Relaxed structures from a DFT study of a free-standing 1.18 nm thick (001) film of NbAs (I41md); 8 atomic layers, unlike faces with the top one Nb-terminated, with 8.3 Cl atoms/nm² adsorbed in an ordered layer on the top face

They can include metastable forms, forms that only their symmetry keeps from distorting, and reference structures, such as a clean host or a free molecule. Many lattices were held, and may come from another functional.

A film (4 As, 1 Cl and 4 Nb atoms), relaxed in PBEsol:
9
Lattice="3.4692 0 0 0 3.4692 0 0 0 24.8" pbc="T T F"
As 0.015 1.741 7.546
Nb 1.75 0.007 8.503
As 0.015 0.011 10.46
Nb 1.748 1.746 11.416
As 1.744 0.01 13.371
Nb 0.008 1.744 14.31
As 1.741 1.739 16.28
Nb 0.007 0.004 17.188
Cl 0.046 3.465 19.463

A film (4 As, 1 Cl and 4 Nb atoms), relaxed in PBEsol:
9
Lattice="3.4692 0 0 0 3.4692 0 0 0 24.8" pbc="T T F"
As 3.451 1.835 7.514
Nb 1.716 0.101 8.471
As 3.451 0.101 10.426
Nb 1.716 1.835 11.38
As 1.716 0.101 13.332
Nb 3.451 1.835 14.287
As 1.716 1.835 16.22
Nb 3.451 0.101 17.196
Cl 1.716 0.101 19.028

A film (4 As, 1 Cl and 4 Nb atoms), relaxed in r2SCAN:
9
Lattice="3.4692 0 0 0 3.4692 0 0 0 24.8" pbc="T T F"
As 3.451 1.835 7.382
Nb 1.716 0.101 8.385
As 3.451 0.101 10.364
Nb 1.716 1.835 11.355
As 1.716 0.101 13.333
Nb 3.451 1.835 14.326
As 1.716 1.835 16.278
Nb 3.451 0.101 17.281
Cl 1.716 0.101 19.149

A film (4 As, 1 Cl and 4 Nb atoms), relaxed in PBEsol:
9
Lattice="3.4692 0 0 0 3.4692 0 0 0 24.8" pbc="T T F"
As 0.143 1.741 7.454
Nb 1.878 0.007 8.416
As 0.143 0.007 10.375
Nb 1.878 1.741 11.336
As 1.878 0.007 13.287
Nb 0.143 1.741 14.235
As 1.878 1.741 16.185
Nb 0.143 0.007 17.194
Cl 0.143 1.741 19.006

A film (4 As, 1 Cl and 4 Nb atoms), relaxed in r2SCAN:
9
Lattice="3.4692 0 0 0 3.4692 0 0 0 24.8" pbc="T T F"
As 0.143 1.741 7.326
Nb 1.878 0.007 8.333
As 0.143 0.007 10.314
Nb 1.878 1.741 11.31
As 1.878 0.007 13.287
Nb 0.143 1.741 14.268
As 1.878 1.741 16.244
Nb 0.143 0.007 17.278
Cl 0.143 1.741 19.127

A film (4 As, 1 Cl and 4 Nb atoms, net moment 0.7 μB), relaxed in r2SCAN:
9
Lattice="3.4692 0 0 0 3.4692 0 0 0 24.8" pbc="T T F"
As 0.143 1.741 7.329
Nb 1.878 0.007 8.334
As 0.143 0.007 10.315
Nb 1.878 1.741 11.309
As 1.878 0.007 13.287
Nb 0.143 1.741 14.268
As 1.878 1.741 16.254
Nb 0.143 0.007 17.27
Cl 0.143 1.741 19.123
